Relaxed structures: Bi5Sb7

One point defect at a time was put into Bi5Sb7: Sb vacancy (site 1 of 5); Sb-on-Bi antisite (site 1 of 3); Bi vacancy (site 2 of 3). The perfect cell has 36 atoms. Its lattice was held, and the atoms relaxed.

Bi5Sb7 (Cm), relaxed in PBEsol (our DFT code):
{"group": "Cm", "cell": {"a": 7.617, "b": 13.24, "c": 8.019, "beta": 108.65}, "sites": [["Bi", "2a", 0.4968, 0.5, 0.9948], ["Bi", "4b", 0.4966, 0.3334, 0.4926], ["Bi", "4b", 0.4983, 0.1678, 0.9944], ["Sb", "2a", 0.2327, 0.5, 0.1994], ["Sb", "2a", 0.241, 0, 0.6942], ["Sb", "2a", 0.4966, 0, 0.4937], ["Sb", "4b", 0.2285, 0.3375, 0.6933], ["Sb", "4b", 0.2368, 0.166, 0.2006]]}

Bi5Sb7 (Cm), relaxed in LDA (CP2K):
{"group": "Cm", "cell": {"a": 7.565, "b": 13.146, "c": 8.049, "beta": 108.4}, "sites": [["Bi", "2a", 0.4975, 0.5, 0.9967], ["Bi", "4b", 0.4972, 0.3334, 0.4944], ["Bi", "4b", 0.4987, 0.1675, 0.9965], ["Sb", "2a", 0.2325, 0.5, 0.1972], ["Sb", "2a", 0.2394, 0, 0.6925], ["Sb", "2a", 0.4975, 0, 0.4961], ["Sb", "4b", 0.2286, 0.3369, 0.6918], ["Sb", "4b", 0.2358, 0.1661, 0.1981]]}

A neutral Sb vacancy (site 1 of 5) in Bi5Sb7 (Cm), 36-atom cell, relaxed in PBEsol (our DFT code):
35
Lattice="-1.2593 -6.6198 -7.5947 -1.2593 6.6198 -7.5947 10.166 0 -7.6184" pbc="T T T"
Sb 7.764 0 -17.567
Bi 5.131 -4.355 -15.271
Bi 1.402 -2.19 -15.281
Bi 8.867 -2.203 -15.264
Bi 1.402 2.19 -15.281
Bi 8.867 2.203 -15.264
Bi 5.131 4.355 -15.271
Bi 3.886 0 -14.516
Sb 6.358 -2.123 -13.693
Sb 6.358 2.123 -13.693
Bi 7.586 -4.331 -11.604
Bi 7.586 4.331 -11.604
Bi 3.855 -2.158 -11.488
Sb 7.657 0 -11.459
Bi 3.855 2.158 -11.488
Sb 0.017 0 -11.408
Sb 5.102 -4.512 -9.952
Sb 8.919 -2.173 -9.965
Sb 8.919 2.173 -9.965
Sb 5.102 4.512 -9.952
Sb 5.225 0 -9.899
Sb 1.363 -2.224 -9.841
Sb 1.363 2.224 -9.841
Bi 2.58 0 -7.635
Sb 7.645 0 -6.162
Sb 0.144 -4.456 -6.114
Sb 3.891 -2.217 -6.099
Sb 0.029 0 -6.097
Sb 3.891 2.217 -6.099
Sb 0.144 4.456 -6.114
Bi 1.308 -2.224 -3.885
Sb 5.082 0 -3.924
Bi 1.308 2.224 -3.885
Sb 2.644 0 -2.367
Bi 0.037 0 -0.083

A neutral Sb vacancy (site 1 of 5) in Bi5Sb7 (Cm), 36-atom cell, relaxed in LDA (CP2K):
35
Lattice="-1.2539 -6.5729 -7.6348 -1.2539 6.5729 -7.6348 10.093 0 -7.6538" pbc="T T T"
Sb 7.686 0 -17.673
Bi 5.103 -4.329 -15.324
Bi 8.806 -2.183 -15.32
Bi 1.414 -2.139 -15.327
Bi 1.414 2.139 -15.327
Bi 8.806 2.183 -15.32
Bi 5.103 4.329 -15.324
Bi 3.783 0 -14.515
Sb 6.31 -2.121 -13.774
Sb 6.31 2.121 -13.774
Bi 7.542 -4.297 -11.644
Bi 7.542 4.297 -11.644
Bi 3.818 -2.142 -11.528
Sb 0.015 0 -11.461
Sb 7.597 0 -11.497
Bi 3.818 2.142 -11.528
Sb 5.063 -4.47 -10.029
Sb 8.856 -2.16 -10.027
Sb 5.172 0 -9.96
Sb 8.856 2.16 -10.027
Sb 5.063 4.47 -10.029
Sb 1.334 -2.194 -9.926
Sb 1.334 2.194 -9.926
Bi 2.549 0 -7.674
Sb 0.139 -4.408 -6.175
Sb 3.849 -2.203 -6.171
Sb 7.603 0 -6.203
Sb 3.849 2.203 -6.171
Sb 0.139 4.408 -6.175
Sb 0.027 0 -6.144
Bi 1.3 -2.207 -3.89
Sb 5.055 0 -3.936
Bi 1.3 2.207 -3.89
Sb 2.627 0 -2.392
Bi 0.053 0 -0.059

A neutral Sb-on-Bi antisite (site 1 of 3) in Bi5Sb7 (Cm), 36-atom cell, relaxed in PBEsol (our DFT code):
36
Lattice="-1.2593 -6.6198 -7.5947 -1.2593 6.6198 -7.5947 10.166 0 -7.6184" pbc="T T T"
Sb 7.709 0 -17.531
Bi 5.095 0 -15.241
Sb 6.39 -2.199 -13.678
Sb 2.553 0 -13.696
Sb 6.39 2.199 -13.678
Bi 7.639 -4.397 -11.454
Bi 3.815 -2.207 -11.464
Bi 3.815 2.207 -11.464
Bi 7.639 4.397 -11.454
Sb 0.002 0 -11.445
Sb 7.633 0 -11.431
Sb 5.073 -4.468 -9.939
Sb 1.26 -2.157 -9.936
Sb 8.897 -2.143 -9.918
Sb 5.158 0 -9.929
Sb 8.897 2.143 -9.918
Sb 1.26 2.157 -9.936
Sb 5.073 4.468 -9.939
Bi 2.545 -4.4 -7.652
Bi 6.367 -2.22 -7.652
Bi 6.367 2.22 -7.652
Bi 2.545 4.4 -7.652
Bi -1.263 -2.227 -7.637
Bi 2.535 0 -7.646
Sb 10.144 0 -7.642
Bi -1.263 2.227 -7.637
Sb 0.002 -4.476 -6.11
Sb 3.844 -2.194 -6.086
Sb 0.003 0 -6.08
Sb 7.676 0 -6.12
Sb 3.844 2.194 -6.086
Sb 0.002 4.476 -6.11
Bi 1.263 -2.203 -3.862
Sb 5.061 0 -3.852
Bi 1.263 2.203 -3.862
Sb 2.601 0 -2.321

A neutral Sb-on-Bi antisite (site 1 of 3) in Bi5Sb7 (Cm), 36-atom cell, relaxed in r2SCAN (our DFT code):
36
Lattice="-1.2698 -6.639 -8.0205 -1.2698 6.639 -8.0205 10.2111 0 -8.0391" pbc="T T T"
Sb 7.662 0 -24.042
Sb 7.73 0 -18.57
Bi 5.124 -4.42 -16.051
Bi 8.937 -2.222 -16.058
Bi 8.937 2.222 -16.058
Bi 5.124 4.42 -16.051
Bi 5.112 0 -16.041
Sb 6.405 -2.215 -14.495
Sb 2.568 0 -14.498
Sb 6.405 2.215 -14.495
Bi 7.664 -4.411 -12.068
Bi 3.833 -2.216 -12.065
Bi 3.833 2.216 -12.065
Bi 7.664 4.411 -12.068
Sb -0.001 0 -12.024
Sb 7.665 0 -11.996
Sb 5.089 -4.482 -10.544
Sb 1.264 -2.162 -10.538
Sb 8.926 -2.167 -10.515
Sb 5.169 0 -10.531
Sb 1.264 2.162 -10.538
Sb 8.926 2.167 -10.515
Sb 5.089 4.482 -10.544
Bi 2.556 -4.425 -8.024
Bi 2.554 0 -8.008
Bi 2.556 4.425 -8.024
Sb -0.009 -4.474 -6.498
Sb 3.852 -2.216 -6.468
Sb 0.012 0 -6.464
Sb 7.72 0 -6.509
Sb 3.852 2.216 -6.468
Sb -0.009 4.474 -6.498
Bi 1.268 -2.209 -4.03
Sb 5.088 0 -4.011
Bi 1.268 2.209 -4.03
Sb 2.616 0 -2.503

A neutral Sb-on-Bi antisite (site 1 of 3) in Bi5Sb7 (Cm), 36-atom cell, relaxed in LDA (CP2K):
36
Lattice="-1.2539 -6.5729 -7.6348 -1.2539 6.5729 -7.6348 10.093 0 -7.6538" pbc="T T T"
Sb 7.643 0 -17.633
Bi 5.053 0 -15.305
Sb 6.339 -2.185 -13.767
Sb 2.535 0 -13.777
Sb 6.339 2.185 -13.767
Bi 7.577 -4.37 -11.501
Bi 3.785 -2.191 -11.505
Sb -0.001 0 -11.488
Sb 7.574 0 -11.476
Bi 3.785 2.191 -11.505
Bi 7.577 4.37 -11.501
Sb 5.037 -4.43 -10
Sb 1.252 -2.147 -9.996
Sb 8.832 -2.137 -9.982
Sb 5.113 0 -9.991
Sb 1.252 2.147 -9.996
Sb 8.832 2.137 -9.982
Sb 5.037 4.43 -10
Bi 2.523 -4.374 -7.672
Bi -1.258 -2.207 -7.663
Bi 6.317 -2.202 -7.675
Bi 2.52 0 -7.667
Sb 10.076 0 -7.668
Bi -1.258 2.207 -7.663
Bi 6.317 2.202 -7.675
Bi 2.523 4.374 -7.672
Sb 0 -4.436 -6.156
Sb 7.619 0 -6.166
Sb 0 4.436 -6.156
Sb 3.812 -2.183 -6.132
Sb 0.006 0 -6.129
Sb 3.812 2.183 -6.132
Bi 1.253 -2.188 -3.865
Sb 5.029 0 -3.858
Bi 1.253 2.188 -3.865
Sb 2.58 0 -2.347
